Relaxed structures from a DFT study of the gas-phase abstraction CuCl + SiCl3 → Cu + SiCl4

They can include metastable forms and fragments. Learned potentials proposed many of the starting structures.

The reactants' complex (4 Cl, 1 Cu and 1 Si atoms, doublet), relaxed in ωB97X-D3(BJ):
6
pbc="F F F"
Cu 0.882 1.134 -0.419
Cl 2.835 1.401 -1.107
Cl -1.323 1.305 0.295
Si -0.397 -0.641 0.206
Cl -1.516 -1.773 -1.044
Cl -0.48 -1.426 2.069
